Relaxed crystal structures

K2Cd2Si2O7 (P-31m), relaxed in r2SCAN:
{"group": "P-31m", "cell": {"a": 5.343, "c": 6.85}, "sites": [["K", "2c", "1/3", "2/3", 0], ["Cd", "2d", "1/3", "2/3", 0.5], ["Si", "2e", 0, 0, 0.2443], ["O", "1a", 0, 0, 0], ["O", "6k", 0.2959, 0, 0.3019]]}

K16Si7O12 (P-43n), relaxed in r2SCAN:
{"group": "P-43n", "cell": {"a": 11.118}, "sites": [["K", "8e", 0.3115, 0.3115, 0.3115], ["K", "24i", 0.3587, 0.1367, 0.0624], ["Si", "8e", 0.0754, 0.0754, 0.0754], ["Si", "6c", 0.25, 0.5, 0], ["O", "24i", 0.0739, 0.3345, 0.4015]]}

K22Si10O21 (P1), relaxed in r2SCAN:
{"group": "P1", "cell": {"a": 13.498, "b": 8.819, "c": 9.062, "alpha": 84.69, "beta": 91.17, "gamma": 87.6}, "sites": [["K", "1a", 0.442, 0.218, 0.222], ["K", "1a", 0.6514, 0.831, 0.8555], ["K", "1a", 0.9509, 0.3067, 0.3142], ["K", "1a", 0.0682, 0.759, 0.7301], ["K", "1a", 0.3216, 0.7166, 0.2815], ["K", "1a", 0.7972, 0.7304, 0.2984], ["K", "1a", 0.6847, 0.2974, 0.7416], ["K", "1a", 0.2158, 0.27, 0.7125], ["K", "1a", 0.157, 0.4451, 0.04], ["K", "1a", 0.6069, 0.515, 0.1021], ["K", "1a", 0.8715, 0.5649, 1.0169], ["K", "1a", 0.391, 0.5016, 0.9346], ["K", "1a", 0.1734, 0.0418, 0.3457], ["K", "1a", 0.6271, 0.0378, 0.483], ["K", "1a", 0.8736, 0.962, 0.5683], ["K", "1a", 0.3917, 0.9624, 0.5688], ["K", "1a", 0.6999, 0.1253, 0.1246], ["K", "1a", 0.3161, 0.8974, 0.9188], ["K", "1a", 0.0713, 0.6352, 0.4134], ["K", "1a", 0.5598, 0.6689, 0.4665], ["K", "1a", 0.9194, 0.336, 0.6967], ["K", "1a", 0.4506, 0.3533, 0.5852], ["Si", "1a", 0.906, 0.9456, 0.9472], ["Si", "1a", 0.058, 0.8241, 0.066], ["Si", "1a", 0.9546, 0.9893, 0.1928], ["Si", "1a", 0.0491, 0.0953, -0.0138], ["Si", "1a", 0.4946, 0.1488, 0.8825], ["Si", "1a", 0.5188, 0.8638, 0.1511], ["Si", "1a", 0.2774, 0.6345, 0.6217], ["Si", "1a", 0.2512, 0.3737, 0.3743], ["Si", "1a", 0.7868, 0.6267, 0.6255], ["Si", "1a", 0.7284, 0.3714, 0.3994], ["O", "1a", 0.5101, 0.016, 0.026], ["O", "1a", 0.5476, 0.2966, 0.94], ["O", "1a", 0.4575, 0.7315, 0.0813], ["O", "1a", 0.5496, 0.0873, 0.7391], ["O", "1a", 0.4722, 0.9152, 0.3049], ["O", "1a", 0.3769, 0.1802, 0.8475], ["O", "1a", 0.6361, 0.8172, 0.1722], ["O", "1a", 0.266, 0.5047, 0.4966], ["O", "1a", 0.2208, 0.7911, 0.545], ["O", "1a", 0.3072, 0.2176, 0.4493], ["O", "1a", 0.222, 0.5653, 0.7699], ["O", "1a", 0.3022, 0.4366, 0.2215], ["O", "1a", 0.3957, 0.6522, 0.6463], ["O", "1a", 0.1321, 0.3559, 0.3566], ["O", "1a", 0.7304, 0.513, 0.5113], ["O", "1a", 0.7254, 0.7887, 0.5888], ["O", "1a", 0.7925, 0.2291, 0.4889], ["O", "1a", 0.7733, 0.5447, 0.7908], ["O", "1a", 0.7781, 0.4328, 0.2437], ["O", "1a", 0.9034, 0.6354, 0.5793], ["O", "1a", 0.6118, 0.3349, 0.3761]]}

K30CdO16 (Fmmm), relaxed in r2SCAN:
{"group": "Fmmm", "cell": {"a": 17.572, "b": 18.281, "c": 12.745}, "sites": [["Cd", "4a", 0, 0, 0], ["K", "8i", 0, 0, 0.3556], ["K", "16n", 0.2481, 0, 0.1265], ["K", "16m", 0, 0.2499, 0.1241], ["K", "16j", 0.25, 0.25, 0.1259], ["K", "32p", 0.119, 0.1236, 0.1308], ["K", "32p", 0.3749, 0.1254, 0.1213], ["O", "8g", 0.1136, 0, 0], ["O", "8g", 0.3698, 0, 0], ["O", "16o", 0.1265, 0.247, 0], ["O", "16m", 0, 0.1321, 0.257], ["O", "16k", 0.25, 0.1214, 0.25]]}

K34Cd5SiO24 (P31m), relaxed in r2SCAN:
{"group": "P31m", "cell": {"a": 14.739, "c": 6.747}, "sites": [["K", "1a", 0, 0, 0.88], ["K", "3c", 0.8135, 0, 0.5724], ["K", "3c", 0.2032, 0, 0.3927], ["K", "6d", 0.1426, 0.6639, 0.5451], ["K", "6d", 0.5377, 0.6687, 0.3792], ["K", "3c", 0.5251, 0, 0.0424], ["K", "6d", 0.3163, 0.173, 0.0437], ["K", "6d", 0.3313, 0.7972, 0.8764], ["Cd", "2b", "1/3", "2/3", 0.263], ["Cd", "3c", 0.3258, 0, 0.7727], ["Si", "1a", 0, 0, 0.284], ["O", "1a", 0, 0, 0.5258], ["O", "3c", 0.8934, 0, 0.2049], ["O", "2b", "1/3", "2/3", 0.5928], ["O", "6d", 0.1922, 0.6734, 0.1576], ["O", "3c", 0.3323, 0, 0.102], ["O", "3c", 0.4701, 0, 0.6617], ["O", "6d", 0.3348, 0.1465, 0.6599]]}
